Relaxed structures from a DFT study of an adlayer of atomic I on Rh(111)

They can include metastable forms and reference structures, such as a clean host or a free molecule. Learned potentials proposed many of the starting structures, and made any amorphous part.

A slab (I8Rh64), relaxed in rev-vdW-DF2 with the first 32 atoms held:
72
Lattice="10.7803 0 0 -5.3901 9.336 0 0 0 22.5" pbc="T T F"
Rh 0 1.556 6
Rh 2.695 1.556 6
Rh 5.39 1.556 6
Rh 8.085 1.556 6
Rh -1.347 3.89 6
Rh 1.347 3.89 6
Rh 4.043 3.89 6
Rh 6.738 3.89 6
Rh -2.695 6.224 6
Rh 0 6.224 6
Rh 2.695 6.224 6
Rh 5.39 6.224 6
Rh -4.043 8.558 6
Rh -1.348 8.558 6
Rh 1.348 8.558 6
Rh 4.043 8.558 6
Rh 1.347 0.778 8.2
Rh 4.043 0.778 8.2
Rh 6.738 0.778 8.2
Rh 9.433 0.778 8.2
Rh 0 3.112 8.2
Rh 2.695 3.112 8.2
Rh 5.39 3.112 8.2
Rh 8.085 3.112 8.2
Rh -1.347 5.446 8.2
Rh 1.347 5.446 8.2
Rh 4.043 5.446 8.2
Rh 6.738 5.446 8.2
Rh -2.695 7.78 8.2
Rh 0 7.78 8.2
Rh 2.695 7.78 8.2
Rh 5.39 7.78 8.2
Rh 8.084 0.013 10.381
Rh 10.771 0.005 10.39
Rh 1.351 2.332 10.37
Rh 4.041 2.347 10.38
Rh 6.728 2.34 10.39
Rh 9.421 2.329 10.38
Rh -2.691 4.666 10.369
Rh -0.002 4.681 10.38
Rh 2.686 4.673 10.39
Rh 5.378 4.663 10.38
Rh -4.044 7.015 10.38
Rh -1.357 7.008 10.39
Rh 1.336 6.997 10.38
Rh 4.046 7 10.37
Rh -2.707 9.331 10.38
Rh 0.004 9.334 10.369
Rh -0.02 1.532 12.539
Rh 2.677 1.567 12.528
Rh 5.401 1.585 12.539
Rh -1.366 3.901 12.528
Rh 1.358 3.919 12.539
Rh 6.718 3.866 12.539
Rh 2.675 6.2 12.539
Rh 5.372 6.234 12.528
Rh -2.685 6.253 12.539
Rh -1.367 8.534 12.539
Rh 1.329 8.569 12.528
Rh 4.053 8.587 12.539
Rh 8.037 1.584 12.665
Rh 3.995 3.917 12.665
Rh -0.048 6.251 12.664
Rh -4.091 8.586 12.665
I 4.076 0.759 14.631
I 0.033 3.093 14.631
I 6.771 5.427 14.631
I 2.728 7.761 14.631
I 7.658 1.803 15.313
I 3.617 4.136 15.313
I -0.426 6.47 15.313
I -4.469 8.804 15.313

A slab (I8Rh64), relaxed in rev-vdW-DF2 with the first 32 atoms held:
72
Lattice="10.7803 0 0 -5.3901 9.336 0 0 0 22.5" pbc="T T F"
Rh 0 1.556 6
Rh 2.695 1.556 6
Rh 5.39 1.556 6
Rh 8.085 1.556 6
Rh -1.347 3.89 6
Rh 1.347 3.89 6
Rh 4.043 3.89 6
Rh 6.738 3.89 6
Rh -2.695 6.224 6
Rh 0 6.224 6
Rh 2.695 6.224 6
Rh 5.39 6.224 6
Rh -4.043 8.558 6
Rh -1.348 8.558 6
Rh 1.348 8.558 6
Rh 4.043 8.558 6
Rh 1.347 0.778 8.2
Rh 4.043 0.778 8.2
Rh 6.738 0.778 8.2
Rh 9.433 0.778 8.2
Rh 0 3.112 8.2
Rh 2.695 3.112 8.2
Rh 5.39 3.112 8.2
Rh 8.085 3.112 8.2
Rh -1.347 5.446 8.2
Rh 1.347 5.446 8.2
Rh 4.043 5.446 8.2
Rh 6.738 5.446 8.2
Rh -2.695 7.78 8.2
Rh 0 7.78 8.2
Rh 2.695 7.78 8.2
Rh 5.39 7.78 8.2
Rh -0.001 0.013 10.38
Rh 2.686 0.005 10.39
Rh 1.336 2.329 10.38
Rh 4.046 2.332 10.37
Rh 6.736 2.347 10.381
Rh 9.423 2.34 10.39
Rh 0.004 4.666 10.369
Rh 2.693 4.681 10.381
Rh 5.381 4.673 10.391
Rh 8.074 4.663 10.381
Rh -4.039 7 10.37
Rh -1.349 7.015 10.38
Rh 1.337 7.008 10.39
Rh 4.03 6.997 10.381
Rh -0.012 9.331 10.38
Rh 2.699 9.334 10.369
Rh 2.675 1.532 12.539
Rh 5.372 1.565 12.528
Rh 8.095 1.585 12.538
Rh -1.368 3.867 12.538
Rh 1.328 3.9 12.528
Rh 4.054 3.919 12.539
Rh -2.712 6.235 12.528
Rh 5.371 6.2 12.539
Rh 0.011 6.254 12.539
Rh 1.327 8.534 12.539
Rh -4.032 8.587 12.539
Rh 4.024 8.57 12.528
Rh -0.049 1.584 12.664
Rh 6.691 3.917 12.666
Rh 2.646 6.252 12.664
Rh -1.395 8.586 12.664
I 6.771 0.755 14.631
I 2.726 3.095 14.629
I -1.311 5.428 14.631
I 5.421 7.762 14.629
I -0.429 1.803 15.314
I 6.309 4.138 15.311
I 2.276 6.466 15.312
I -1.778 8.807 15.312

A slab (I9Rh64), relaxed in rev-vdW-DF2 with the first 32 atoms held:
73
Lattice="10.7803 0 0 -5.3901 9.336 0 0 0 22.5" pbc="T T F"
Rh 0 1.556 6
Rh 2.695 1.556 6
Rh 5.39 1.556 6
Rh 8.085 1.556 6
Rh -1.347 3.89 6
Rh 1.347 3.89 6
Rh 4.043 3.89 6
Rh 6.738 3.89 6
Rh -2.695 6.224 6
Rh 0 6.224 6
Rh 2.695 6.224 6
Rh 5.39 6.224 6
Rh -4.043 8.558 6
Rh -1.348 8.558 6
Rh 1.348 8.558 6
Rh 4.043 8.558 6
Rh 1.347 0.778 8.2
Rh 4.043 0.778 8.2
Rh 6.738 0.778 8.2
Rh 9.433 0.778 8.2
Rh 0 3.112 8.2
Rh 2.695 3.112 8.2
Rh 5.39 3.112 8.2
Rh 8.085 3.112 8.2
Rh -1.347 5.446 8.2
Rh 1.347 5.446 8.2
Rh 4.043 5.446 8.2
Rh 6.738 5.446 8.2
Rh -2.695 7.78 8.2
Rh 0 7.78 8.2
Rh 2.695 7.78 8.2
Rh 5.39 7.78 8.2
Rh 4.04 7.003 10.342
Rh 5.391 0 10.36
Rh 1.343 2.336 10.363
Rh 4.038 2.346 10.363
Rh 6.734 2.334 10.368
Rh 9.428 2.339 10.403
Rh -2.695 4.668 10.401
Rh -0.007 4.67 10.403
Rh 2.699 4.671 10.387
Rh 5.379 4.665 10.388
Rh -4.045 7.013 10.388
Rh -1.349 7.006 10.368
Rh 1.346 7.014 10.386
Rh -2.708 9.334 10.363
Rh 2.684 9.331 10.386
Rh 5.39 9.332 10.387
Rh -0.003 1.571 12.527
Rh 2.678 1.566 12.504
Rh 5.398 1.563 12.511
Rh 8.081 1.571 12.53
Rh 1.333 3.885 12.527
Rh 6.746 3.886 12.528
Rh -2.688 6.219 12.528
Rh -0.015 6.221 12.529
Rh 2.688 6.227 12.523
Rh 5.386 6.226 12.52
Rh -1.35 8.548 12.511
Rh 4.036 8.563 12.523
Rh -1.349 3.891 12.724
Rh 1.361 8.551 12.733
Rh 4.036 3.909 12.767
Rh -4.062 8.554 12.77
I 4.035 0.784 14.649
I 4.035 7.007 14.692
I 0.45 0.77 14.967
I 7.624 0.786 14.98
I 2.247 3.894 14.97
I 5.821 3.892 14.967
I -3.152 7.018 14.969
I 0.439 7.017 14.976
I -1.359 3.897 15.368

A slab (I9Rh64), relaxed in rev-vdW-DF2 with the first 32 atoms held:
73
Lattice="10.7803 0 0 -5.3901 9.336 0 0 0 22.5" pbc="T T F"
Rh 0 1.556 6
Rh 2.695 1.556 6
Rh 5.39 1.556 6
Rh 8.085 1.556 6
Rh -1.347 3.89 6
Rh 1.347 3.89 6
Rh 4.043 3.89 6
Rh 6.738 3.89 6
Rh -2.695 6.224 6
Rh 0 6.224 6
Rh 2.695 6.224 6
Rh 5.39 6.224 6
Rh -4.043 8.558 6
Rh -1.348 8.558 6
Rh 1.348 8.558 6
Rh 4.043 8.558 6
Rh 1.347 0.778 8.2
Rh 4.043 0.778 8.2
Rh 6.738 0.778 8.2
Rh 9.433 0.778 8.2
Rh 0 3.112 8.2
Rh 2.695 3.112 8.2
Rh 5.39 3.112 8.2
Rh 8.085 3.112 8.2
Rh -1.347 5.446 8.2
Rh 1.347 5.446 8.2
Rh 4.043 5.446 8.2
Rh 6.738 5.446 8.2
Rh -2.695 7.78 8.2
Rh 0 7.78 8.2
Rh 2.695 7.78 8.2
Rh 5.39 7.78 8.2
Rh -0.003 4.67 10.342
Rh -0.004 0.013 10.363
Rh 2.691 0 10.368
Rh 5.385 0.005 10.403
Rh 8.081 0.003 10.363
Rh -1.344 2.337 10.387
Rh 1.337 2.331 10.389
Rh 4.042 2.334 10.402
Rh 6.731 2.336 10.403
Rh -2.696 4.68 10.385
Rh 2.692 4.679 10.389
Rh 5.388 4.672 10.368
Rh -4.042 7.002 10.36
Rh -1.359 6.997 10.386
Rh 1.347 6.998 10.387
Rh 4.03 7 10.362
Rh 2.703 1.553 12.529
Rh 8.07 1.55 12.527
Rh -1.355 3.894 12.523
Rh 1.342 3.893 12.52
Rh 4.049 3.885 12.529
Rh 6.723 3.887 12.529
Rh -0.007 6.229 12.523
Rh 5.388 6.214 12.511
Rh -4.035 8.565 12.512
Rh -1.353 8.572 12.529
Rh 1.345 8.573 12.527
Rh 4.026 8.568 12.503
Rh 5.389 1.557 12.719
Rh -2.682 6.216 12.731
Rh -0.007 1.575 12.771
Rh 2.676 6.22 12.768
I 5.383 7.783 14.649
I -0.01 4.674 14.693
I 1.772 1.557 14.966
I 8.988 1.558 14.969
I 3.581 4.688 14.967
I 7.174 4.678 14.979
I -1.812 7.787 14.979
I 1.797 7.775 14.969
I 5.377 1.564 15.368

A slab (I9Rh64), relaxed in rev-vdW-DF2 with the first 32 atoms held:
73
Lattice="10.7803 0 0 -5.3901 9.336 0 0 0 22.5" pbc="T T F"
Rh 0 1.556 6
Rh 2.695 1.556 6
Rh 5.39 1.556 6
Rh 8.085 1.556 6
Rh -1.347 3.89 6
Rh 1.347 3.89 6
Rh 4.043 3.89 6
Rh 6.738 3.89 6
Rh -2.695 6.224 6
Rh 0 6.224 6
Rh 2.695 6.224 6
Rh 5.39 6.224 6
Rh -4.043 8.558 6
Rh -1.348 8.558 6
Rh 1.348 8.558 6
Rh 4.043 8.558 6
Rh 1.347 0.778 8.2
Rh 4.043 0.778 8.2
Rh 6.738 0.778 8.2
Rh 9.433 0.778 8.2
Rh 0 3.112 8.2
Rh 2.695 3.112 8.2
Rh 5.39 3.112 8.2
Rh 8.085 3.112 8.2
Rh -1.347 5.446 8.2
Rh 1.347 5.446 8.2
Rh 4.043 5.446 8.2
Rh 6.738 5.446 8.2
Rh -2.695 7.78 8.2
Rh 0 7.78 8.2
Rh 2.695 7.78 8.2
Rh 5.39 7.78 8.2
Rh 5.387 4.67 10.342
Rh 2.691 0.002 10.364
Rh 5.386 0.013 10.363
Rh 8.081 0 10.368
Rh 10.776 0.005 10.402
Rh -1.347 2.334 10.401
Rh 1.341 2.335 10.402
Rh 4.046 2.337 10.387
Rh 6.727 2.331 10.388
Rh -2.698 4.679 10.388
Rh -0.002 4.671 10.368
Rh 2.693 4.68 10.385
Rh -1.36 6.999 10.364
Rh 1.348 7.002 10.359
Rh 4.031 6.997 10.386
Rh 6.737 6.997 10.387
Rh 2.68 1.55 12.527
Rh 8.094 1.553 12.529
Rh -1.34 3.885 12.528
Rh 1.333 3.887 12.53
Rh 4.036 3.893 12.523
Rh 6.734 3.894 12.519
Rh -0.002 6.214 12.511
Rh 5.382 6.229 12.524
Rh -4.045 8.573 12.527
Rh -1.363 8.568 12.505
Rh 1.357 8.564 12.511
Rh 4.038 8.573 12.529
Rh -0.002 1.558 12.722
Rh 2.709 6.218 12.734
Rh 5.384 1.575 12.768
Rh -2.714 6.22 12.769
I 5.38 4.672 14.693
I -0.001 7.783 14.65
I 3.589 1.556 14.971
I 7.157 1.559 14.964
I -1.804 4.678 14.969
I 1.789 4.681 14.977
I -3.585 7.763 14.962
I 3.589 7.796 14.982
I -0.012 1.565 15.363

A slab (I9Rh64), relaxed in rev-vdW-DF2 with the first 32 atoms held:
73
Lattice="10.7803 0 0 -5.3901 9.336 0 0 0 22.5" pbc="T T F"
Rh 0 1.556 6
Rh 2.695 1.556 6
Rh 5.39 1.556 6
Rh 8.085 1.556 6
Rh -1.347 3.89 6
Rh 1.347 3.89 6
Rh 4.043 3.89 6
Rh 6.738 3.89 6
Rh -2.695 6.224 6
Rh 0 6.224 6
Rh 2.695 6.224 6
Rh 5.39 6.224 6
Rh -4.043 8.558 6
Rh -1.348 8.558 6
Rh 1.348 8.558 6
Rh 4.043 8.558 6
Rh 1.347 0.778 8.2
Rh 4.043 0.778 8.2
Rh 6.738 0.778 8.2
Rh 9.433 0.778 8.2
Rh 0 3.112 8.2
Rh 2.695 3.112 8.2
Rh 5.39 3.112 8.2
Rh 8.085 3.112 8.2
Rh -1.347 5.446 8.2
Rh 1.347 5.446 8.2
Rh 4.043 5.446 8.2
Rh 6.738 5.446 8.2
Rh -2.695 7.78 8.2
Rh 0 7.78 8.2
Rh 2.695 7.78 8.2
Rh 5.39 7.78 8.2
Rh 10.778 0.001 10.342
Rh 2.692 0.011 10.389
Rh 5.388 0.003 10.368
Rh 8.084 0.012 10.386
Rh 1.347 2.329 10.387
Rh 4.03 2.331 10.363
Rh 6.738 2.333 10.36
Rh 9.421 2.329 10.386
Rh -0.005 4.673 10.403
Rh 2.691 4.671 10.363
Rh 5.386 4.68 10.362
Rh 8.082 4.668 10.368
Rh -1.348 7.002 10.402
Rh 1.34 7.003 10.402
Rh 4.046 7.005 10.387
Rh 6.727 6.999 10.388
Rh 5.388 1.545 12.511
Rh -0.007 1.559 12.523
Rh -1.353 3.904 12.529
Rh 1.345 3.905 12.527
Rh 4.026 3.899 12.503
Rh 6.745 3.897 12.51
Rh -2.687 6.221 12.529
Rh 2.68 6.22 12.526
Rh -4.047 8.56 12.52
Rh -1.341 8.554 12.53
Rh 1.331 8.553 12.529
Rh 4.034 8.562 12.523
Rh 8.098 1.549 12.731
Rh -0.002 6.223 12.721
Rh 2.674 1.554 12.771
Rh 5.384 6.242 12.77
I 5.383 3.114 14.648
I 10.774 0.004 14.692
I 3.581 0.019 14.968
I 7.175 0.005 14.979
I 1.796 3.11 14.971
I 8.967 3.112 14.978
I 3.606 6.227 14.965
I 7.173 6.222 14.97
I -0.009 6.228 15.365
